Relaxed structures: Fm-3m Cu(100) on I4/mmm Na2HgO2(001)

9 cells of Cu(100) on 5 of Na2HgO2(001), with [01-1] along [2-10]; the film is strained by −1.1% and −1.1% in the plane and +1.5% along its normal. The learned potential PET-MAD placed the film on the substrate, for up to three pairs of terminations. DFT then relaxed up to 6 Å on each side of the interface, with the rest of the substrate held and the rest of the film rigid, and the same atoms of each slab alone.

The interface (Cu63Hg15Na30O30), relaxed in r2SCAN+rVV10:
138
Lattice="3.349 6.698 0 -6.698 3.349 0 0 0 44.8" pbc="T T F"
Na -1.667 1.675 7.053
Na -5.016 5.024 7.053
Na -1.667 5.024 7.053
Na 1.682 5.024 7.053
Na -1.667 8.373 7.053
O -6.688 3.348 7.373
O -3.339 3.348 7.373
O 0.01 3.348 7.373
O -3.339 6.697 7.373
O 0.01 6.697 7.373
Hg -6.691 3.352 9.366
Hg -3.342 3.352 9.366
Hg 0.007 3.351 9.366
Hg -3.342 6.7 9.366
Hg 0.007 6.7 9.366
O -3.351 3.348 11.348
O -0.002 3.348 11.348
O -3.351 6.697 11.348
O -0.002 6.697 11.348
O 3.346 6.697 11.348
Na -1.675 1.675 11.709
Na -5.024 5.024 11.709
Na -1.675 5.024 11.709
Na 1.675 5.024 11.709
Na -1.674 8.373 11.709
Na 0 0 13.635
Na -3.349 3.349 13.635
Na 0 3.349 13.635
Na -3.349 6.698 13.635
Na 0 6.698 13.635
O -1.675 1.675 14.005
O -5.024 5.024 14.005
O -1.675 5.024 14.005
O 1.675 5.024 14.005
O -1.674 8.373 14.005
Hg -1.675 1.675 16
Hg -5.024 5.024 16
Hg -1.675 5.024 16
Hg 1.675 5.024 16
Hg -1.674 8.373 16
O -1.675 1.675 17.995
O -5.024 5.024 17.995
O -1.675 5.024 17.995
O 1.675 5.024 17.995
O -1.674 8.373 17.995
Na 0 0 18.365
Na -3.349 3.349 18.365
Na 0 3.349 18.365
Na -3.349 6.698 18.365
Na 0 6.698 18.365
Na -1.676 1.673 20.284
Na -5.023 5.022 20.285
Na -1.675 5.025 20.285
Na 1.676 5.024 20.285
Na -1.675 8.372 20.291
O 0 3.349 20.611
O 0 0 20.658
O -3.349 3.349 20.654
O -3.35 6.698 20.665
O 0 6.697 20.659
Hg 0.001 3.347 22.583
Hg -3.36 3.356 22.632
Hg -3.338 6.687 22.644
Hg 0.008 6.708 22.638
Hg 3.339 6.685 22.636
O 0.001 3.345 24.558
O -3.359 3.352 24.617
O -3.338 6.688 24.632
O 0.005 6.705 24.625
O 3.342 6.684 24.623
Na -1.651 1.67 24.885
Na -5.022 5.043 24.885
Na -1.677 4.995 24.885
Na 1.65 5.023 24.885
Na -1.673 8.371 24.879
Cu -3.919 3.9 27.403
Cu -2.833 6.185 27.385
Cu 2.791 6.171 27.396
Cu 0.507 7.258 27.394
Cu 0.525 1.702 27.496
Cu -1.693 2.815 27.496
Cu 1.636 3.918 27.499
Cu -0.579 5.032 27.499
Cu -1.7 8.392 27.569
Cu -1.155 1.119 29.199
Cu -3.362 2.246 29.22
Cu -5.606 3.38 29.22
Cu -0.028 3.366 29.24
Cu -2.274 4.496 29.2
Cu -4.476 5.589 29.2
Cu 1.102 5.615 29.201
Cu -1.147 6.703 29.218
Cu -3.388 7.834 29.218
Cu 0.532 1.691 31.018
Cu -1.702 2.808 31.018
Cu -3.931 3.925 31.02
Cu 1.649 3.925 31.018
Cu -0.585 5.043 31.018
Cu -2.82 6.158 31.02
Cu 2.765 6.16 31.02
Cu 0.531 7.271 31.02
Cu -1.701 8.39 31.017
Cu -1.143 1.134 32.84
Cu -3.376 2.25 32.84
Cu -5.608 3.367 32.84
Cu -0.027 3.367 32.84
Cu -2.259 4.483 32.84
Cu -4.492 5.599 32.84
Cu 1.09 5.599 32.84
Cu -1.143 6.716 32.84
Cu -3.376 7.832 32.84
Cu 0.532 1.693 34.621
Cu -1.701 2.809 34.621
Cu -3.934 3.925 34.621
Cu 1.648 3.925 34.621
Cu -0.585 5.042 34.621
Cu -2.818 6.158 34.621
Cu 2.764 6.158 34.621
Cu 0.532 7.274 34.621
Cu -1.701 8.391 34.621
Cu -1.145 1.132 36.422
Cu -3.378 2.248 36.422
Cu -5.61 3.365 36.422
Cu -0.029 3.365 36.422
Cu -2.261 4.481 36.422
Cu -4.494 5.597 36.422
Cu 1.088 5.597 36.422
Cu -1.145 6.714 36.422
Cu -3.378 7.83 36.422
Cu 0.53 1.689 38.167
Cu -1.703 2.806 38.167
Cu -3.935 3.922 38.167
Cu 1.646 3.922 38.167
Cu -0.586 5.038 38.167
Cu -2.819 6.155 38.167
Cu 2.763 6.155 38.167
Cu 0.53 7.271 38.167
Cu -1.703 8.387 38.167

The strained slab of Fm-3m Cu(100) alone (Cu63), relaxed in r2SCAN+rVV10:
63
Lattice="3.349 6.698 0 -6.698 3.349 0 0 0 24" pbc="T T F"
Cu 0.537 1.69 6.618
Cu -1.697 2.804 6.618
Cu -3.929 3.922 6.618
Cu 1.652 3.924 6.618
Cu -0.582 5.038 6.618
Cu -2.814 6.155 6.618
Cu 2.769 6.156 6.618
Cu 0.535 7.27 6.618
Cu -1.697 8.388 6.618
Cu -1.138 1.132 8.373
Cu -3.371 2.248 8.373
Cu -5.604 3.365 8.373
Cu -0.022 3.364 8.373
Cu -2.255 4.48 8.373
Cu -4.488 5.597 8.373
Cu 1.094 5.597 8.373
Cu -1.139 6.713 8.373
Cu -3.371 7.83 8.373
Cu 0.536 1.69 10.181
Cu -1.697 2.806 10.181
Cu -3.929 3.923 10.181
Cu 1.652 3.923 10.181
Cu -0.58 5.039 10.181
Cu -2.813 6.155 10.181
Cu 2.769 6.155 10.181
Cu 0.536 7.272 10.181
Cu -1.696 8.388 10.181
Cu -1.138 1.132 12.001
Cu -3.371 2.248 12.001
Cu -5.603 3.365 12.001
Cu -0.022 3.365 12.001
Cu -2.254 4.481 12.001
Cu -4.487 5.597 12.001
Cu 1.094 5.597 12.001
Cu -1.138 6.714 12.001
Cu -3.371 7.83 12.001
Cu 0.536 1.691 13.783
Cu -1.696 2.807 13.783
Cu -3.929 3.923 13.783
Cu 1.653 3.923 13.783
Cu -0.58 5.04 13.783
Cu -2.813 6.156 13.783
Cu 2.769 6.156 13.783
Cu 0.536 7.272 13.783
Cu -1.696 8.389 13.783
Cu -1.14 1.13 15.583
Cu -3.373 2.246 15.583
Cu -5.606 3.363 15.583
Cu -0.024 3.363 15.583
Cu -2.257 4.479 15.583
Cu -4.489 5.595 15.583
Cu 1.092 5.595 15.583
Cu -1.14 6.712 15.583
Cu -3.373 7.828 15.583
Cu 0.535 1.687 17.328
Cu -1.698 2.804 17.328
Cu -3.93 3.92 17.328
Cu 1.651 3.92 17.328
Cu -0.581 5.036 17.328
Cu -2.814 6.153 17.328
Cu 2.767 6.153 17.328
Cu 0.535 7.269 17.328
Cu -1.698 8.385 17.328
